Relaxed point defects in NiBi3 (Pnma)

Each is one defect in a periodic cell, named by the atoms that it adds and removes. Nearby atoms may have rearranged, and its site needn't be the most stable one. Unless it was free, the lattice is the bulk crystal's, which may come from another functional.

One Ni vacancy (Bi36Ni11), relaxed in r2SCAN+rVV10:
47
Lattice="8.8399 4.1387 0 -8.8399 8.2775 0 -8.8399 0 11.4201" pbc="T T T"
Ni 0.846 5.168 0.188
Ni 0.809 9.328 0.195
Bi -5.397 5.167 0.93
Bi 3.52 5.167 0.882
Bi -5.706 9.329 0.944
Bi -1.773 9.267 1.238
Bi -1.659 1.039 1.281
Bi -1.707 5.232 1.287
Bi 0.824 3.091 1.94
Bi -8.06 7.249 1.968
Bi 0.894 7.25 1.954
Bi -3.539 3.108 3.734
Bi -3.561 7.249 3.743
Bi -3.554 11.387 3.727
Bi -6.118 5.185 4.417
Bi 2.728 5.162 4.397
Bi -6.124 9.316 4.446
Bi -1.026 5.164 4.78
Bi -9.856 9.322 4.815
Bi -1.019 9.295 4.78
Ni -3.615 1.041 5.518
Ni -3.617 5.177 5.524
Ni -3.613 9.311 5.528
Ni -5.204 3.103 5.894
Ni -5.206 7.241 5.928
Ni -5.193 11.384 5.907
Bi -7.796 3.123 6.632
Bi 1.037 3.127 6.623
Bi -7.803 7.228 6.639
Bi -2.699 3.114 7.014
Bi -11.522 7.243 6.984
Bi -2.706 7.233 7.024
Bi -5.283 1.041 7.67
Bi -5.28 5.148 7.697
Bi -5.269 9.325 7.697
Bi -9.679 5.184 9.437
Bi -9.636 9.31 9.418
Bi -0.839 5.17 9.517
Bi -7.113 7.245 10.119
Bi -7.2 3.017 10.175
Bi -7.177 11.477 10.221
Bi -12.15 7.228 10.43
Bi -3.447 3.044 10.504
Bi -3.487 7.29 10.533
Ni -9.707 3.137 11.235
Ni -9.582 7.247 11.204
Ni -9.684 11.353 11.233
